Relaxed point defects in GaNa3As2 (Ibam)

Each is one defect in a periodic cell, named by the atoms that it adds and removes. Nearby atoms may have rearranged, and its site needn't be the most stable one. Unless it was free, the lattice is the bulk crystal's, which may come from another functional.

One As vacancy (As19Ga10Na30, charge +3), relaxed in r2SCAN:
59
Lattice="-3.4403 6.7103 9.4974 3.4403 6.7103 -9.4974 -10.3208 6.7103 -3.1658" pbc="T T T"
Ga -7.154 13.195 -10.886
As -5.472 12.079 -9.604
Ga -6.815 13.47 -7.902
Na -8.964 9.207 -6.592
Na -2.172 9.229 -6.545
As -4.839 8.098 -6.356
As 2.131 8.194 -6.432
As -8.228 12.047 -6.417
As -5.448 14.836 -6.317
Na -5.564 10.891 -6.101
Na -8.149 15.939 -6.125
Ga -3.403 6.761 -4.766
Na 0.049 6.782 -4.79
Ga -6.857 13.429 -4.763
Na -3.423 13.458 -4.706
Na -1.223 10.735 -3.596
Na -2.098 4.289 -3.227
As -4.832 5.361 -3.169
As -1.985 8.061 -3.159
As -5.533 11.997 -3.175
As -8.281 14.776 -3.196
Na -4.585 9.26 -3.086
Na -5.629 15.98 -3.081
Na -9.084 17.551 -3.103
Na -8.352 11.26 -3.042
Ga -3.386 6.698 -1.579
Na 0.02 6.676 -1.63
Na -3.55 13.366 -1.6
Na -10.323 13.5 -1.582
Ga -6.865 13.456 -1.574
Na -6.766 6.672 -1.512
Na -1.722 2.35 -0.053
Na -4.724 4.253 -0.102
Na -2.063 9.135 -0.098
As -1.99 5.288 0.006
As -4.795 8.084 0.001
Na -5.606 10.904 -0.038
As -8.28 12.044 -0.032
As -1.484 12.005 0.041
As -5.473 14.858 -0.002
Na -8.196 15.906 0.087
Na -8.961 9.3 0.397
Na -6.852 6.7 1.632
Ga -3.403 6.691 1.573
Na -10.298 13.387 1.557
Ga -6.872 13.393 1.573
Na -3.514 13.438 1.594
Na -4.709 9.247 2.932
Na -2.071 4.279 2.96
As -4.795 5.345 3.212
As -2.032 8.093 3.181
As -5.447 12.055 3.171
Na -8.079 10.918 3.345
As -12.382 12.076 3.286
Na -1.322 10.844 3.38
Ga -3.422 6.761 4.745
Na -10.195 13.345 4.673
As -4.795 8.15 6.453
Ga -3.78 6.411 7.732

One As vacancy (As19Ga10Na30, charge -1), relaxed in r2SCAN:
59
Lattice="-3.4403 6.7103 9.4974 3.4403 6.7103 -9.4974 -10.3208 6.7103 -3.1658" pbc="T T T"
Ga -7.047 13.327 -11.424
As -5.519 12.108 -9.798
Ga -6.856 13.46 -8.129
Na -0.041 6.808 -7.951
As 2.155 8.183 -6.617
Na -8.929 9.295 -6.522
As -8.19 12.091 -6.53
As -4.878 8.087 -6.361
As -5.49 14.851 -6.444
Na -2.205 9.245 -6.333
Na -8.185 15.941 -6.182
Na -5.604 10.875 -6.045
Na 0.069 6.831 -4.813
Ga -6.871 13.453 -4.842
Ga -3.465 6.737 -4.748
Na -6.978 6.966 -4.684
Na -3.367 13.701 -4.719
Na -2.172 4.219 -3.21
As -4.895 5.34 -3.189
As -5.374 12.223 -3.247
As -8.333 14.752 -3.226
As -2.042 8.05 -3.135
Na -4.692 9.285 -3.081
Na -5.686 15.947 -3.097
Na -9.241 17.508 -3.15
Na -7.831 10.669 -3.013
Na -1.426 10.929 -2.993
Na -6.931 6.902 -1.674
Na 0.043 6.474 -1.617
Ga -3.502 6.683 -1.572
Na -10.266 13.278 -1.565
Ga -6.871 13.438 -1.619
Na -3.44 13.549 -1.555
Na -4.78 4.244 -0.163
Na -0.881 2.655 -0.054
As -2.098 5.324 0.039
Na -2.056 8.843 -0.022
Na -5.268 11.007 0.002
As -1.849 11.665 0.012
As -8.156 11.965 -0.027
As -5.537 14.895 -0.039
As -4.907 8.027 0.066
Na -8.876 9.199 0.139
Na -8.259 15.946 0.068
Na -6.928 6.561 1.569
Ga -6.864 13.432 1.567
Ga -3.504 6.661 1.676
Na -10.303 13.241 1.653
Na -4.653 9.272 2.938
Na -2.234 4.18 2.996
Na -1.37 10.898 2.971
As -5.436 12.086 3.214
As -2.017 8.001 3.286
Na -8.125 10.949 3.259
As -4.87 5.352 3.352
As -12.421 12.036 3.44
Ga -3.415 6.7 4.946
As -4.699 8.156 6.57
Ga -3.596 6.591 8.223

One Ga vacancy (As20Ga9Na30, charge -3), relaxed in r2SCAN:
59
Lattice="-3.4403 6.7103 9.4974 3.4403 6.7103 -9.4974 -10.3208 6.7103 -3.1658" pbc="T T T"
As -5.32 11.881 -9.308
Ga -6.902 13.441 -8.127
Na 0.134 6.702 -7.934
Na -5.579 10.93 -6.49
Na -8.221 15.933 -6.495
As -8.292 12.067 -6.394
As -5.505 14.847 -6.36
As -4.762 8.059 -6.344
Na -1.99 9.171 -6.288
As 1.856 8.273 -6.172
Na -8.974 9.232 -6.197
Ga -3.435 6.623 -4.752
Ga -6.91 13.457 -4.84
Na -3.437 13.477 -4.75
Na -0.028 6.708 -4.744
Na -8.197 11.027 -3.369
As -8.726 8.276 -3.339
Na -5.623 15.903 -3.273
As -2.118 8.069 -3.161
Na -4.889 9.174 -3.237
As -5.49 12.078 -3.227
As -8.317 14.822 -3.166
As -4.856 5.272 -3.15
Na -2.143 4.171 -2.978
Na -1.3 10.928 -3
Na -9.139 17.78 -2.804
Na -7.016 6.697 -1.576
Ga -3.493 6.687 -1.564
Na -0.022 6.708 -1.606
Na -10.32 13.377 -1.587
Ga -6.889 13.419 -1.62
Na -3.424 13.434 -1.63
Na -9.137 9.037 -0.398
As -1.553 11.878 -0.191
Na -2.137 9.124 -0.096
Na -5.429 10.969 -0.063
As -2.076 5.275 0.019
As -4.867 8.072 0.019
As -8.239 11.978 -0.023
As -5.454 14.794 -0.025
Na -4.889 4.269 0.051
Na -8.18 15.841 0.102
Na -1.168 2.334 0.399
Na -6.895 6.723 1.626
Ga -3.429 6.709 1.617
Na -10.299 13.414 1.599
Ga -6.825 13.397 1.557
Na -1.177 11.087 2.789
Na -8.171 10.894 2.987
As -5.455 11.99 3.141
As -4.829 5.361 3.22
As -2.003 8.122 3.163
As -12.346 12.06 3.221
Na -4.697 9.193 3.28
Na -2.131 4.312 3.364
Na -10.288 13.414 4.733
Ga -3.407 6.739 4.834
As -4.809 8.126 6.356
Ga -3.409 6.729 8.121

One interstitial As atom (As21Ga10Na30, charge +1), relaxed in r2SCAN:
61
Lattice="-3.4403 6.7103 9.4974 3.4403 6.7103 -9.4974 -10.3208 6.7103 -3.1658" pbc="T T T"
Ga -6.896 13.424 -11.073
As -5.449 12.117 -9.474
Na -0.044 6.751 -7.94
Ga -6.919 13.413 -7.881
Na -5.446 11.046 -6.421
As -4.95 8.139 -6.32
As 2.005 8.083 -6.333
Na -8.944 9.162 -6.335
As -8.268 11.958 -6.325
Na -8.344 15.84 -6.327
Na -2.167 9.238 -6.198
As -5.624 14.807 -6.228
Na -3.451 13.524 -4.762
Na 0.038 6.632 -4.747
Ga -3.628 6.681 -4.713
Ga -6.953 13.389 -4.716
As -2.068 8.002 -3.258
Na -4.807 9.168 -3.265
As -8.966 8.082 -3.18
Na -8.074 10.851 -3.18
As -5.411 12.062 -3.161
Na -5.735 15.902 -3.151
Na -9.009 17.672 -3.224
As -4.963 5.272 -3.143
Na -1.407 10.923 -3.103
As -8.404 14.72 -3.088
Na -2.249 4.172 -2.997
Na -0.036 6.541 -1.592
Ga -3.459 6.664 -1.612
Na -6.892 6.82 -1.561
Na -10.381 13.224 -1.572
Ga -6.805 13.398 -1.589
Na -3.392 13.719 -1.638
Na -4.368 11.018 -0.562
Na -8.273 15.969 -0.168
As -4.712 8.145 -0.108
As -2.12 5.258 -0.005
As -1.46 12.021 -0.041
As -8.184 12.063 0.028
As -5.511 14.914 -0.023
Na -1.271 2.529 0.125
Na -4.927 4.339 0.079
Na -1.821 8.998 0.096
Na -9.1 9.264 0.236
As -6.484 10.712 1.263
Ga -3.472 6.721 1.552
Na -6.878 7.048 1.588
Na -10.357 13.352 1.612
Ga -6.906 13.696 1.587
As -4.937 5.384 3.119
As -2.008 8.05 3.15
As -12.433 11.976 3.147
Na -2.316 4.153 3.169
Na -1.219 10.885 3.204
As -5.584 12.167 3.166
Na -4.636 9.303 3.281
Na -8.364 10.864 3.496
Ga -3.469 6.688 4.713
Na -10.421 13.386 4.757
As -4.789 8.162 6.262
Ga -3.479 6.724 7.878

One interstitial As atom (As21Ga10Na30, charge +3), relaxed in r2SCAN:
61
Lattice="-3.4403 6.7103 9.4974 3.4403 6.7103 -9.4974 -10.3208 6.7103 -3.1658" pbc="T T T"
Ga -6.625 13.427 -11.045
As -5.39 11.994 -9.42
As -8.049 14.967 -9.392
Na -0.006 6.975 -7.888
Ga -6.875 13.224 -7.91
Na -8.853 9.083 -6.447
Na -2.318 9.315 -6.357
As -8.351 11.986 -6.396
As -5.711 14.983 -6.427
As -4.895 8.006 -6.345
Na -5.597 10.848 -6.192
Na -9.055 15.751 -5.961
Na -0.007 6.773 -4.751
Ga -7.123 13.419 -4.769
Na -3.41 13.694 -4.766
Ga -3.385 6.775 -4.726
Na -1.534 11.095 -3.362
As -5.471 12.196 -3.371
Na -2.073 4.159 -3.189
As -4.729 5.265 -3.191
Na -8.145 10.918 -3.18
As -8.421 14.778 -3.18
As -8.761 8.066 -3.139
As -2.008 8.18 -3.117
Na -4.797 9.231 -3.063
Na -5.715 15.955 -3.059
Na -9.037 17.628 -3.141
Ga -6.87 13.429 -1.674
Na -6.731 6.522 -1.601
Ga -3.428 6.704 -1.577
Na -10.341 13.291 -1.554
Na -3.434 13.51 -1.577
Na -0.129 6.513 -1.548
Na -8.157 9.056 -0.343
Na -1.145 2.544 -0.098
Na -2.069 9.227 -0.096
As -8.166 11.953 -0.078
Na -4.789 4.176 0.02
As -2.124 5.278 0.042
As -4.851 8.175 -0.035
As -5.57 14.794 -0.047
Na -8.325 15.803 0.135
Na -5.329 11.092 0.2
As -1.385 12.191 0.215
Na -6.861 6.778 1.587
Ga -3.474 6.773 1.573
As -10.326 9.838 1.601
Na -10.312 13.144 1.591
Ga -6.891 13.394 1.586
Na -2.313 4.249 2.976
Na -1.266 10.845 3.051
As -4.924 5.418 3.163
As -1.974 8.014 3.194
Na -4.547 9.321 3.184
As -12.456 11.946 3.25
As -5.385 12.137 3.172
Na -7.999 10.981 3.371
Ga -3.417 6.678 4.749
Na -10.274 13.278 4.748
As -4.735 8.07 6.386
Ga -3.429 6.712 8.014

One interstitial As atom (As21Ga10Na30, charge -1), loosely relaxed in r2SCAN:
61
Lattice="-3.4403 6.7103 9.4974 3.4403 6.7103 -9.4974 -10.3208 6.7103 -3.1658" pbc="T T T"
Ga -6.935 13.538 -11.112
As -5.459 12.283 -9.578
Na -4.292 9.697 -8.78
Ga -6.916 13.494 -7.936
As 1.857 8.145 -6.361
As -2.669 11.012 -6.415
As -5.596 14.944 -6.369
As -4.848 8.008 -6.289
Na -1.629 8.487 -6.336
As -8.195 12.027 -6.348
Na -8.357 15.898 -6.338
Na -9.037 9.327 -6.124
Na -5.543 10.976 -6.086
Na 0.052 6.434 -4.75
Ga -6.897 13.511 -4.761
Na -3.55 13.503 -4.786
Na -6.901 6.731 -4.709
Ga -3.456 6.654 -4.73
Na -1.326 10.921 -3.737
Na -4.423 9.397 -3.406
As -1.896 7.977 -3.2
As -8.94 8.191 -3.18
As -5.546 12.1 -3.154
As -8.287 14.872 -3.199
Na -2.168 4.22 -3.13
As -4.854 5.302 -3.135
Na -8.217 10.983 -3.043
Na -5.564 15.916 -3.002
Na -8.917 17.702 -2.995
Na 0.08 6.612 -1.564
Ga -3.392 6.689 -1.618
Na -6.788 6.934 -1.603
Na -3.403 13.325 -1.611
Ga -6.951 13.466 -1.584
Na -10.261 13.604 -1.529
Na -1.957 9.298 -0.45
As -4.659 8.256 -0.159
Na -5.654 10.939 -0.162
Na -1.377 2.494 -0.02
As -1.976 5.341 0.032
Na -9.204 9.271 0.035
As -8.343 12.019 -0.019
As -1.343 12.015 0.015
As -5.465 14.747 -0.029
Na -4.726 4.269 0.351
Ga -3.162 7.039 1.439
Na -3.436 13.212 1.5
Ga -6.938 13.387 1.544
Na -6.946 6.899 1.555
Na -10.307 13.472 1.595
Na -2.34 4.373 3.074
As -4.7 6.241 3.119
Na -1.114 10.978 3.063
As -5.53 11.999 3.137
As -1.902 8.314 3.234
Na -4.728 9.232 3.153
Na -8.304 11.015 3.212
As -12.37 12.041 3.182
Ga -3.247 6.969 4.897
As -4.846 8.156 6.448
Ga -3.453 6.697 7.946

One interstitial As atom (As21Ga10Na30, charge -3), loosely relaxed in r2SCAN:
61
Lattice="-3.4403 6.7103 9.4974 3.4403 6.7103 -9.4974 -10.3208 6.7103 -3.1658" pbc="T T T"
Ga -6.794 13.4 -11.097
As -5.446 11.962 -9.52
Na 0.004 6.957 -8.057
Ga -7.035 13.335 -8.045
As -8.423 11.823 -6.584
As 2.1 8.19 -6.504
As -5.741 14.687 -6.453
Na -8.304 15.857 -6.486
As -5.055 8.161 -6.389
Na -5.48 11.065 -6.369
Na -2.235 9.16 -6.262
Na -8.403 8.825 -6.203
Ga -7.092 13.337 -4.926
Na 0.01 6.994 -4.83
Na -3.4 13.634 -4.836
Ga -3.526 6.854 -4.742
As -5.589 12.039 -3.365
Na -1.374 10.956 -3.274
As -8.461 14.68 -3.287
Na -9.072 17.491 -3.268
As -4.802 5.264 -3.247
Na -8.394 10.949 -3.196
Na -5.777 15.907 -3.22
Na -2.413 3.771 -3.066
As -8.724 8.027 -3.116
As -2.116 8.156 -3.098
Na -4.899 9.204 -2.89
Na -0.072 6.492 -1.797
Na -10.432 13.234 -1.707
Na -3.502 13.266 -1.66
Ga -6.9 13.365 -1.71
Na -6.823 6.502 -1.573
Ga -3.287 6.497 -1.509
As -1.826 4.932 -0.298
Na -1.138 2.278 -0.189
As -5.564 14.931 -0.241
As -4.791 7.891 -0.114
Na -2.13 9.037 -0.095
As -8.181 12 -0.063
Na -8.347 15.807 -0.039
Na -8.946 9.194 0.058
As -1.407 11.943 0.066
Na -4.65 4.392 0.271
Na -5.644 10.597 0.782
Na -10.283 13.129 1.532
Ga -6.913 13.612 1.478
Na -6.949 6.844 1.636
Ga -4.282 7.724 2.299
Na -2.241 4.309 2.63
Na -1.13 10.773 2.844
As -5.441 12.597 3.103
As -4.898 5.202 3.239
As -1.925 7.962 3.22
As -12.284 11.87 3.236
As -5.807 9.217 3.297
Na -8.024 10.857 3.281
Na -3.542 10.077 4.547
Ga -3.365 6.531 4.777
Na -10.258 13.248 4.772
As -4.619 7.884 6.455
Ga -3.297 6.562 7.992

One interstitial As atom (As21Ga10Na30, charge +2, atomic moments summing to 0.5 μB), relaxed in r2SCAN:
61
Lattice="-3.4403 6.7103 9.4974 3.4403 6.7103 -9.4974 -10.3208 6.7103 -3.1658" pbc="T T T"
Ga -6.921 13.405 -11.079
As -5.451 12.132 -9.471
Na -0.026 6.768 -7.945
Ga -6.922 13.425 -7.883
As -4.952 8.15 -6.364
Na -5.449 11.066 -6.449
Na -8.373 15.822 -6.405
As 1.968 8.06 -6.329
Na -8.931 9.17 -6.332
As -8.254 11.978 -6.306
Na -2.187 9.303 -6.203
As -5.627 14.833 -6.233
Na 0.022 6.557 -4.759
Ga -3.647 6.711 -4.762
Na -3.44 13.541 -4.769
Ga -6.928 13.391 -4.703
As -2.063 7.996 -3.334
Na -4.803 9.181 -3.256
As -4.952 5.321 -3.174
As -8.983 8.106 -3.156
Na -8.057 10.861 -3.212
As -5.374 12.063 -3.159
Na -9.03 17.646 -3.246
Na -1.42 10.943 -3.093
Na -5.723 15.934 -3.133
Na -2.252 4.177 -2.997
As -8.359 14.669 -3.028
Ga -3.437 6.707 -1.654
Na -0.024 6.584 -1.593
Na -6.905 6.816 -1.565
Na -10.355 13.165 -1.554
Ga -6.72 13.407 -1.582
Na -3.372 13.729 -1.638
Na -4.44 11.068 -0.502
Na -8.267 15.99 -0.167
As -4.722 8.174 -0.113
As -2.13 5.316 -0.031
As -1.469 12.007 -0.047
As -5.487 14.923 0.003
Na -1.281 2.566 0.115
Na -4.911 4.362 0.101
Na -9.141 9.191 0.089
As -8.083 11.965 0.053
Na -1.823 9.009 0.161
As -6.587 10.509 1.365
Ga -3.455 6.747 1.567
Na -6.884 7.04 1.591
Na -10.343 13.309 1.607
Ga -6.904 13.692 1.575
As -4.925 5.422 3.117
As -5.612 12.056 3.083
Na -2.347 4.135 3.205
As -1.964 8.024 3.164
Na -1.198 10.87 3.204
As -12.415 11.969 3.176
Na -4.577 9.259 3.364
Na -8.557 10.933 3.515
Ga -3.444 6.679 4.736
Na -10.437 13.452 4.763
As -4.771 8.167 6.271
Ga -3.475 6.734 7.895

One interstitial Ga atom (As20Ga11Na30, charge +3), loosely relaxed in r2SCAN:
61
Lattice="-3.4403 6.7103 9.4974 3.4403 6.7103 -9.4974 -10.3208 6.7103 -3.1658" pbc="T T T"
Ga -6.965 13.348 -11.09
As -5.418 12.037 -9.524
Ga -6.74 13.498 -7.974
Na -5.462 10.921 -6.451
As -4.886 8.038 -6.371
Na -8.287 15.706 -6.429
As 1.916 7.963 -6.311
Na -2.132 9.167 -6.317
Na -8.941 9.306 -6.282
As -8.095 12.153 -6.332
Ga -3.609 6.608 -4.778
Na -3.375 13.643 -4.79
Na -0.038 6.407 -4.74
Na -7.021 6.926 -4.662
Ga -6.934 13.264 -4.547
Na -2.424 3.994 -3.378
As -2.056 7.946 -3.269
Na -4.655 9.228 -3.338
As -5.28 12.091 -3.191
Na -5.608 15.873 -3.17
Na -8.966 17.607 -3.168
As -5.034 5.36 -3.078
As -9.056 8.154 -3.1
Na -1.322 10.887 -3.075
Na -7.909 10.755 -2.964
As -8.246 14.65 -3.002
Ga -3.31 6.485 -1.794
Na -3.29 13.613 -1.589
Na 0.003 6.577 -1.545
Na -6.913 6.966 -1.457
Na -10.273 13.134 -1.514
Ga -6.699 13.325 -1.506
Na -4.837 11.215 -0.291
Na -9.299 9.192 -0.197
Na -11.428 17.494 -0.066
Na -1.372 2.624 -0.009
As -1.431 11.912 -0.034
Na -8.123 15.92 -0.032
Na -4.872 4.217 0.082
As -2.241 5.483 0.079
Na -2.087 8.982 0.149
As -8.032 11.72 0.093
As -5.426 14.736 0.108
As -5.112 8.488 0.409
Na -6.9 6.619 1.649
Na -10.311 13.309 1.583
Na -3.444 13.263 1.636
Ga -6.883 13.382 1.612
Ga -3.635 6.797 1.727
Ga -6.888 9.846 1.667
As -8.735 8.46 2.937
As -1.928 7.962 3.211
As -5.737 11.742 3.17
Na -2.289 4.088 3.266
As -4.891 5.287 3.275
As -12.301 11.928 3.265
Na -4.412 9.243 3.426
Na -9 11.256 3.468
Ga -3.358 6.629 4.822
As -4.703 8.136 6.336
Ga -3.431 6.681 7.951

One interstitial Ga atom (As20Ga11Na30, charge +1), relaxed in r2SCAN:
61
Lattice="-3.4403 6.7103 9.4974 3.4403 6.7103 -9.4974 -10.3208 6.7103 -3.1658" pbc="T T T"
Ga -6.807 13.426 -11.085
As -5.438 12.079 -9.439
Na 0.046 6.876 -7.908
Ga -6.87 13.464 -7.906
As 2.196 8.246 -6.355
Na -8.939 9.177 -6.364
Na -2.226 9.261 -6.387
As -8.28 12.06 -6.369
As -4.856 8.058 -6.331
Na -5.554 10.93 -6.29
As -5.656 14.991 -6.293
Na -8.832 15.671 -5.94
Na 0.051 6.791 -4.779
Na -3.486 13.6 -4.751
Ga -3.368 6.754 -4.737
Ga -6.944 13.44 -4.723
Na -1.485 11.042 -3.261
Na -2.089 4.18 -3.182
As -4.748 5.281 -3.191
As -8.818 8.034 -3.21
Na -8.109 10.892 -3.224
As -5.439 12.071 -3.226
As -1.982 8.135 -3.114
Na -4.76 9.18 -3.126
As -8.374 14.743 -3.105
Na -5.698 15.939 -3.078
Na -9.052 17.612 -3.108
Na -6.786 6.555 -1.62
Ga -3.422 6.699 -1.576
Ga -6.872 13.364 -1.581
Na -3.434 13.481 -1.578
Na -0.064 6.51 -1.531
Na -10.337 13.27 -1.534
Na -8.458 8.994 -0.391
Na -1.174 2.513 -0.073
Na -4.796 4.214 0.025
As -2.112 5.276 0.043
As -4.849 8.138 -0.041
Na -2.073 9.171 -0.034
As -8.219 11.906 -0.006
As -5.523 14.812 -0.008
Na -8.238 15.895 0.048
Na -5.385 11.031 0.091
As -1.417 12.063 0.074
Ga -3.484 6.755 1.586
Na -6.906 6.851 1.619
Ga -10.348 10.177 1.61
Na -10.311 13.31 1.584
Ga -6.888 13.392 1.584
Na -2.34 4.203 2.959
Na -1.278 10.929 3.148
As -4.933 5.401 3.169
As -2 8.065 3.182
Na -4.622 9.272 3.234
As -12.395 11.898 3.183
As -5.378 12.108 3.17
Na -7.983 10.936 3.374
Na -10.281 13.286 4.715
Ga -3.411 6.676 4.754
As -4.778 8.081 6.347
Ga -3.432 6.645 7.926

One interstitial Ga atom (As20Ga11Na30, charge +2, atomic moments summing to 0.5 μB), relaxed in r2SCAN:
61
Lattice="-3.4403 6.7103 9.4974 3.4403 6.7103 -9.4974 -10.3208 6.7103 -3.1658" pbc="T T T"
Ga -6.74 13.468 -11.087
As -5.433 12.095 -9.436
Na 0.05 6.933 -7.913
Ga -6.872 13.445 -7.903
Na -8.906 9.176 -6.412
Na -2.253 9.281 -6.378
As -8.295 12.074 -6.372
As -4.863 8.059 -6.302
As 2.244 8.31 -6.313
Na -5.572 10.92 -6.271
As -5.704 15.052 -6.33
Na -8.944 15.632 -5.927
Na 0.044 6.81 -4.767
Na -3.483 13.656 -4.753
Ga -3.352 6.759 -4.717
Ga -7.021 13.48 -4.72
Na -1.473 11.072 -3.308
Na -2.064 4.141 -3.195
As -4.718 5.25 -3.193
As -8.758 8.023 -3.234
Na -8.13 10.891 -3.247
As -5.492 12.132 -3.243
As -1.987 8.156 -3.102
Na -4.77 9.211 -3.107
As -8.437 14.742 -3.08
Na -5.735 15.943 -3.069
Na -9.03 17.619 -3.078
Na -6.75 6.525 -1.633
Ga -3.422 6.691 -1.576
Ga -6.934 13.375 -1.584
Na -3.44 13.483 -1.58
Na -0.108 6.49 -1.518
Na -10.36 13.216 -1.523
Na -8.334 8.943 -0.371
Na -1.133 2.51 -0.076
Na -4.809 4.164 0.027
As -2.139 5.243 0.044
As -4.853 8.151 -0.05
Na -2.066 9.203 -0.033
As -5.585 14.76 -0.004
Na -5.393 11.048 0.141
As -8.278 11.822 0.089
As -1.372 12.119 0.085
Na -8.279 15.896 0.085
Ga -3.497 6.756 1.564
Na -6.897 6.851 1.616
Ga -10.354 10.136 1.619
Na -10.302 13.353 1.587
Ga -6.917 13.377 1.624
Na -2.369 4.216 2.952
Na -1.275 10.922 3.113
As -12.323 11.809 3.076
As -4.953 5.418 3.162
As -1.989 8.065 3.152
Na -4.6 9.289 3.197
As -5.347 12.129 3.174
Na -7.94 10.948 3.383
Ga -3.375 6.66 4.708
Na -10.26 13.228 4.7
As -4.717 8.023 6.34
Ga -3.379 6.658 7.932

As in place of one Na atom (As21Ga10Na29, charge +2), relaxed in r2SCAN:
60
Lattice="-3.4403 6.7103 9.4974 3.4403 6.7103 -9.4974 -10.3208 6.7103 -3.1658" pbc="T T T"
Ga -6.938 13.406 -11.077
As -5.343 12.077 -9.598
Ga -6.846 13.519 -7.921
Na -2.158 9.206 -6.456
As -4.892 8.118 -6.351
As 2.047 8.104 -6.371
Na -8.918 9.216 -6.42
As -8.174 12.019 -6.441
As -5.452 14.844 -6.332
Na -5.453 10.968 -6.178
Na -8.184 15.926 -6.234
Na -0.007 6.716 -4.758
Ga -3.489 6.799 -4.762
Ga -6.847 13.407 -4.769
Na -3.412 13.495 -4.695
Na -2.172 4.222 -3.179
Na -1.334 10.908 -3.235
As -5.45 12.047 -3.16
As -8.296 14.761 -3.214
As -4.995 5.363 -3.091
As -2.07 8.093 -3.144
Na -4.814 9.187 -3.115
Na -8.138 10.932 -3.063
Na -5.622 15.889 -3.143
Na -8.938 17.616 -3.11
As -8.787 8.034 -3.049
Na 0.02 6.627 -1.634
As -6.901 6.706 -1.587
Ga -3.411 6.695 -1.595
Na -10.356 13.421 -1.638
Ga -6.893 13.419 -1.593
Na -3.42 13.419 -1.555
Na -4.844 4.211 -0.072
As -4.983 8.042 -0.112
Na -2.089 9.143 -0.062
Na -5.633 10.941 -0.058
Na -1.357 2.445 0.041
As -2.09 5.283 -0.035
Na -8.948 9.178 -0.031
As -8.326 12.036 -0.029
As -1.371 11.983 0.025
As -5.49 14.774 0.023
Na -8.165 15.894 0.02
Na -10.358 13.461 1.504
Ga -3.483 6.619 1.574
Na -6.886 6.699 1.629
Na -3.481 13.349 1.6
Ga -6.933 13.402 1.58
Na -8.321 10.979 3.034
As -2.15 8.138 3.062
Na -1.303 10.951 3.146
As -12.359 12.036 3.127
Na -2.125 4.212 3.19
As -4.86 5.328 3.2
Na -4.857 9.211 3.184
As -5.589 12.024 3.244
Ga -3.45 6.75 4.748
Na -10.343 13.416 4.686
As -4.743 8.135 6.442
Ga -3.42 6.607 7.916

As in place of one Na atom (As21Ga10Na29, charge +4), loosely relaxed in r2SCAN:
60
Lattice="-3.4403 6.7103 9.4974 3.4403 6.7103 -9.4974 -10.3208 6.7103 -3.1658" pbc="T T T"
Ga -6.911 13.399 -11.098
As -5.133 12.126 -9.759
Ga -6.817 13.637 -7.91
Na -2.135 9.21 -6.506
As -8.063 12.034 -6.539
As 2.067 8.078 -6.414
Na -8.824 9.242 -6.391
As -4.912 8.171 -6.346
As -5.403 14.884 -6.332
Na -8.181 15.915 -6.168
Na -5.35 11.02 -6.145
Na -0.001 6.718 -4.757
Ga -3.494 6.923 -4.766
Ga -6.789 13.409 -4.784
Na -3.378 13.542 -4.635
Na -1.333 10.877 -3.273
Na -4.774 9.257 -3.155
As -5.41 12.086 -3.151
As -8.286 14.719 -3.248
Na -2.136 4.238 -3.138
As -2.066 8.071 -3.095
Na -5.636 15.873 -3.146
Na -8.923 17.559 -3.133
Na -8.079 10.964 -3.026
As -5.188 5.413 -2.917
As -8.601 8.009 -2.928
Na 0.068 6.56 -1.658
Na -10.371 13.422 -1.655
As -6.878 6.725 -1.581
Ga -3.412 6.694 -1.574
Ga -6.88 13.429 -1.587
Na -3.39 13.403 -1.508
As -5.156 8.013 -0.249
Na -1.99 9.098 -0.074
Na -5.677 10.966 -0.149
Na -4.834 4.144 -0.025
As -2.107 5.27 -0.047
Na -8.963 9.252 -0.024
As -1.327 11.957 0.038
As -8.348 12.085 -0.024
Na -8.107 15.885 -0.014
Na -1.454 2.412 0.076
As -5.468 14.72 0.075
Na -10.383 13.543 1.465
Ga -3.467 6.504 1.613
Na -3.5 13.258 1.641
Ga -6.966 13.403 1.612
Na -6.863 6.701 1.69
As -2.24 8.167 2.968
Na -8.412 11.028 2.984
Na -1.303 10.957 3.146
As -12.329 12.035 3.086
As -4.863 5.325 3.25
Na -4.951 9.237 3.197
Na -2.103 4.181 3.289
As -5.689 12.031 3.364
Na -10.331 13.429 4.629
Ga -3.441 6.788 4.752
As -4.647 8.154 6.538
Ga -3.407 6.502 7.889

As in place of one Na atom (As21Ga10Na29, charge -2), loosely relaxed in r2SCAN:
60
Lattice="-3.4403 6.7103 9.4974 3.4403 6.7103 -9.4974 -10.3208 6.7103 -3.1658" pbc="T T T"
Ga -7.043 13.27 -11.008
As -5.508 12.041 -9.461
Ga -6.823 13.567 -7.937
Na -2 9.263 -6.55
As 2.001 8.179 -6.391
As -8.278 12.232 -6.417
As -4.651 8.167 -6.328
As -5.496 14.909 -6.288
Na -8.237 15.891 -6.264
Na -5.988 10.651 -5.787
Na -9.292 9.691 -5.407
Na 0.003 6.829 -4.762
Na -3.439 13.461 -4.79
Ga -3.378 6.742 -4.712
Na -6.807 6.985 -4.728
Ga -6.913 13.484 -4.722
Na -2.188 4.224 -3.293
Na -1.237 10.89 -3.331
As -4.85 5.375 -3.156
As -9.114 7.686 -3.182
Na -4.595 9.206 -3.233
As -7.437 9.652 -3.156
As -5.489 12.124 -3.18
Na -5.553 15.936 -3.23
As -1.969 8.094 -3.072
As -8.291 14.92 -3.125
Na -8.871 17.861 -3.137
Na -6.849 6.958 -1.594
Na -10.214 13.27 -1.624
Na -3.451 13.38 -1.636
Ga -6.88 13.46 -1.58
Na 0.063 6.619 -1.507
Ga -3.385 6.681 -1.549
Na -9.246 9.599 -0.84
Na -5.987 10.522 -0.625
Na -4.825 4.337 -0.119
As -1.449 11.957 -0.089
As -2.014 5.191 -0.012
As -5.375 14.879 -0.019
Na -8.141 15.931 0.032
Na -1.589 2.268 0.052
As -4.743 8.005 0.089
Na -2.034 9.16 0.063
As -8.209 12.171 0.124
Na -11.556 17.518 0.451
Ga -3.349 6.617 1.586
Na -6.933 6.732 1.61
Na -3.47 13.22 1.551
Ga -6.74 13.469 1.613
Na -10.263 13.615 1.635
Na -4.649 9.232 2.978
Na -8.2 10.989 3.022
As -1.943 8.079 3.076
As -12.292 12.051 3.074
As -4.809 5.348 3.2
As -5.447 12.024 3.249
Na -2.116 4.273 3.296
Ga -3.351 6.818 4.71
As -4.813 8.166 6.249
Ga -3.54 6.602 7.759
